Relaxed structures from a DFT study of these cases:
- Ni in place of one Cu atom in the top plane of the Cu(111) surface
- Ni in place of one Cu atom 2.1 Å below the Cu(111) surface
- Ni in place of one Cu atom 4.1 Å below the Cu(111) surface

They can include metastable forms, forms that only their symmetry keeps from distorting, and reference structures, such as a clean host or a free molecule. Many lattices were held, and may come from another functional. Learned potentials proposed many of the starting structures, and made any amorphous part.

A slab (53 Cu and 1 Ni atoms), relaxed in rev-vdW-DF2 with the first 18 atoms held:
54
Lattice="7.6515 0 0 -3.8258 6.6264 0 0 0 23.9" pbc="T T F"
Cu 0 0 5.5
Cu 2.55 0 5.5
Cu 5.101 0 5.5
Cu -1.275 2.209 5.5
Cu 1.275 2.209 5.5
Cu 3.826 2.209 5.5
Cu -2.55 4.418 5.5
Cu 0 4.418 5.5
Cu 2.55 4.418 5.5
Cu 0 1.472 7.583
Cu 2.551 1.472 7.583
Cu 5.101 1.472 7.583
Cu -1.275 3.681 7.583
Cu 1.275 3.681 7.583
Cu 3.826 3.681 7.583
Cu -2.551 5.89 7.583
Cu 0 5.89 7.583
Cu 2.55 5.89 7.583
Cu 1.276 0.736 9.673
Cu 3.825 0.737 9.671
Cu 6.377 0.737 9.671
Cu 0 2.944 9.671
Cu 2.551 2.943 9.671
Cu 5.101 2.944 9.674
Cu -1.276 5.154 9.671
Cu 1.275 5.153 9.669
Cu 3.827 5.153 9.672
Cu 0.002 0 11.763
Cu 2.552 0 11.764
Cu 5.101 0.001 11.756
Cu -1.274 2.209 11.766
Cu 1.277 2.209 11.763
Cu 3.827 2.208 11.766
Cu -2.549 4.417 11.766
Cu 0 4.416 11.756
Cu 2.552 4.416 11.756
Cu 1.277 3.684 13.84
Cu 0.005 5.888 13.84
Cu 2.551 5.889 13.84
Cu 0.001 1.474 13.856
Cu 2.554 1.473 13.856
Cu 5.103 1.472 13.851
Cu -1.273 3.681 13.852
Cu 3.828 3.681 13.852
Cu -2.547 5.889 13.856
Ni 1.28 5.155 15.827
Cu 1.28 0.737 15.915
Cu 3.837 0.722 15.911
Cu 6.373 0.723 15.911
Cu 5.105 2.945 15.909
Cu 0.012 2.96 15.911
Cu 2.545 2.959 15.911
Cu -1.255 5.155 15.911
Cu 3.815 5.155 15.911

A slab (53 Cu and 1 Ni atoms), relaxed in rev-vdW-DF2 with the first 18 atoms held:
54
Lattice="7.6515 0 0 -3.8258 6.6264 0 0 0 23.9" pbc="T T F"
Cu 0 0 5.5
Cu 2.55 0 5.5
Cu 5.101 0 5.5
Cu -1.275 2.209 5.5
Cu 1.275 2.209 5.5
Cu 3.826 2.209 5.5
Cu -2.55 4.418 5.5
Cu 0 4.418 5.5
Cu 2.55 4.418 5.5
Cu 0 1.472 7.583
Cu 2.551 1.472 7.583
Cu 5.101 1.472 7.583
Cu -1.275 3.681 7.583
Cu 1.275 3.681 7.583
Cu 3.826 3.681 7.583
Cu -2.551 5.89 7.583
Cu 0 5.89 7.583
Cu 2.55 5.89 7.583
Cu 1.278 0.735 9.673
Cu 3.825 0.735 9.672
Cu 6.373 0.735 9.673
Cu 0 2.948 9.673
Cu 2.55 2.944 9.669
Cu 5.101 2.944 9.669
Cu -1.275 5.154 9.672
Cu 1.274 5.154 9.672
Cu 3.825 5.154 9.669
Cu 1.276 2.209 11.756
Cu 3.825 2.209 11.755
Cu 6.375 2.209 11.756
Cu 0 4.426 11.768
Cu 2.55 4.416 11.755
Cu 5.1 4.416 11.755
Cu -1.267 6.621 11.768
Cu 1.266 6.622 11.768
Cu 3.826 6.625 11.756
Cu 0 1.472 13.837
Cu 2.555 1.464 13.835
Cu 5.096 1.464 13.835
Cu -1.271 3.687 13.835
Cu 1.271 3.687 13.835
Cu 3.825 3.68 13.836
Cu -2.542 5.889 13.835
Ni 0 5.889 13.842
Cu 2.542 5.889 13.835
Cu 1.273 0.737 15.893
Cu 3.826 0.729 15.875
Cu 6.378 0.737 15.893
Cu 0 2.94 15.894
Cu 2.551 2.944 15.894
Cu 5.1 2.944 15.894
Cu -1.27 5.155 15.875
Cu 1.27 5.155 15.875
Cu 3.826 5.151 15.894

A slab (53 Cu and 1 Ni atoms), relaxed in rev-vdW-DF2 with the first 18 atoms held:
54
Lattice="7.6515 0 0 -3.8258 6.6264 0 0 0 23.9" pbc="T T F"
Cu 0 0 5.5
Cu 2.55 0 5.5
Cu 5.101 0 5.5
Cu -1.275 2.209 5.5
Cu 1.275 2.209 5.5
Cu 3.826 2.209 5.5
Cu -2.55 4.418 5.5
Cu 0 4.418 5.5
Cu 2.55 4.418 5.5
Cu 0 1.472 7.583
Cu 2.551 1.472 7.583
Cu 5.101 1.472 7.583
Cu -1.275 3.681 7.583
Cu 1.275 3.681 7.583
Cu 3.826 3.681 7.583
Cu -2.551 5.89 7.583
Cu 0 5.89 7.583
Cu 2.55 5.89 7.583
Cu 1.276 0.737 9.667
Cu 3.825 0.736 9.665
Cu 6.375 0.737 9.667
Cu 2.55 2.945 9.665
Cu 5.101 2.945 9.665
Cu 0 2.954 9.675
Cu -1.268 5.149 9.675
Cu 1.267 5.149 9.675
Cu 3.825 5.152 9.667
Cu 0 0 11.748
Cu -1.271 2.218 11.747
Cu 1.27 2.218 11.747
Cu 3.825 2.208 11.743
Cu -2.54 4.416 11.747
Ni 0 4.417 11.748
Cu 2.539 4.416 11.747
Cu -1.27 6.617 11.747
Cu 1.269 6.617 11.747
Cu 0 1.472 13.829
Cu 2.55 1.471 13.826
Cu 5.101 1.471 13.826
Cu -1.268 3.685 13.819
Cu 1.267 3.685 13.819
Cu 3.825 3.681 13.826
Cu -2.551 5.889 13.829
Cu 0 5.881 13.819
Cu 2.55 5.889 13.829
Cu 1.275 0.735 15.89
Cu 3.825 0.735 15.882
Cu 6.376 0.735 15.89
Cu 0 2.945 15.886
Cu 2.55 2.944 15.882
Cu 5.101 2.944 15.882
Cu -1.274 5.152 15.886
Cu 1.273 5.152 15.886
Cu 3.825 5.152 15.89
